Relaxed crystal structures

Tl2Nb2O7 (Fd-3m), relaxed in r2SCAN:
{"group": "Fd-3m", "origin": 2, "cell": {"a": 10.627}, "sites": [["Tl", "16d", 0.5, 0.5, 0.5], ["Nb", "16c", 0, 0, 0], ["O", "48f", 0.3119, 0.125, 0.125], ["O", "8b", 0.375, 0.375, 0.375]]}

K3BaNb4O12 (Im-3m), relaxed in r2SCAN:
{"group": "Im-3m", "cell": {"a": 8.048}, "sites": [["Ba", "2a", 0, 0, 0], ["K", "6b", 0, 0.5, 0.5], ["Nb", "8c", 0.25, 0.25, 0.25], ["O", "24h", 0, 0.2483, 0.2483]]}

K2Nb5O9 (P4/mmm), relaxed in r2SCAN:
{"group": "P4/mmm", "cell": {"a": 4.105, "c": 12.267}, "sites": [["K", "2h", 0.5, 0.5, 0.1585], ["Nb", "1a", 0, 0, 0], ["Nb", "2g", 0, 0, 0.3243], ["Nb", "2e", 0, 0.5, 0.5], ["O", "2f", 0, 0.5, 0], ["O", "2g", 0, 0, 0.1615], ["O", "4i", 0, 0.5, 0.3278], ["O", "1d", 0.5, 0.5, 0.5]]}

Ba2HfNb4O9 (P4/mmm), relaxed in r2SCAN:
{"group": "P4/mmm", "cell": {"a": 4.187, "c": 12.403}, "sites": [["Ba", "2h", 0.5, 0.5, 0.1668], ["Hf", "1a", 0, 0, 0], ["Nb", "2g", 0, 0, 0.337], ["Nb", "2e", 0, 0.5, 0.5], ["O", "2f", 0, 0.5, 0], ["O", "2g", 0, 0, 0.1676], ["O", "4i", 0, 0.5, 0.3297], ["O", "1d", 0.5, 0.5, 0.5]]}

K5BaNb6O18 (P-3m1), relaxed in r2SCAN:
{"group": "P-3m1", "cell": {"a": 5.679, "c": 13.914}, "sites": [["Ba", "1a", 0, 0, 0], ["K", "2d", "1/3", "2/3", 0.1685], ["K", "2d", "1/3", "2/3", 0.6661], ["K", "1b", 0, 0, 0.5], ["Nb", "2d", "1/3", "2/3", 0.9125], ["Nb", "2c", 0, 0, 0.2561], ["Nb", "2d", "1/3", "2/3", 0.4188], ["O", "3e", 0.5, 0, 0], ["O", "3f", 0.5, 0, 0.5], ["O", "6i", 0.8341, 0.1659, 0.1656], ["O", "6i", 0.1662, 0.8338, 0.3335]]}

Cd2Nb2O6F (Fd-3m), relaxed in r2SCAN:
{"group": "Fd-3m", "origin": 2, "cell": {"a": 10.474}, "sites": [["Cd", "16d", 0.5, 0.5, 0.5], ["Nb", "16c", 0, 0, 0], ["O", "48f", 0.3191, 0.125, 0.125], ["F", "8b", 0.375, 0.375, 0.375]]}

K5BaNb6O18 (P4/mmm), relaxed in r2SCAN:
{"group": "P4/mmm", "cell": {"a": 4.007, "c": 24.287}, "sites": [["Ba", "1a", 0, 0, 0], ["K", "2g", 0, 0, 0.1708], ["K", "2g", 0, 0, 0.3356], ["K", "1b", 0, 0, 0.5], ["Nb", "2h", 0.5, 0.5, 0.0882], ["Nb", "2h", 0.5, 0.5, 0.2546], ["Nb", "2h", 0.5, 0.5, 0.4186], ["O", "1c", 0.5, 0.5, 0], ["O", "2h", 0.5, 0.5, 0.1657], ["O", "2h", 0.5, 0.5, 0.333], ["O", "1d", 0.5, 0.5, 0.5], ["O", "4i", 0, 0.5, 0.0823], ["O", "4i", 0, 0.5, 0.2503], ["O", "4i", 0, 0.5, 0.417]]}

K5BaNb6O18 (Immm), relaxed in r2SCAN:
{"group": "Immm", "cell": {"a": 5.677, "b": 17.032, "c": 8.031}, "sites": [["Ba", "2a", 0, 0, 0], ["K", "2c", 0.5, 0.5, 0], ["K", "4g", 0, 0.3333, 0], ["K", "4h", 0, 0.3331, 0.5], ["Nb", "4j", 0.5, 0, 0.2533], ["Nb", "8l", 0, 0.1681, 0.2517], ["O", "2b", 0, 0.5, 0.5], ["O", "2d", 0.5, 0, 0.5], ["O", "4g", 0, 0.1657, 0], ["O", "4h", 0, 0.167, 0.5], ["O", "16o", 0.2485, 0.0827, 0.2486], ["O", "8k", 0.25, 0.25, 0.25]]}
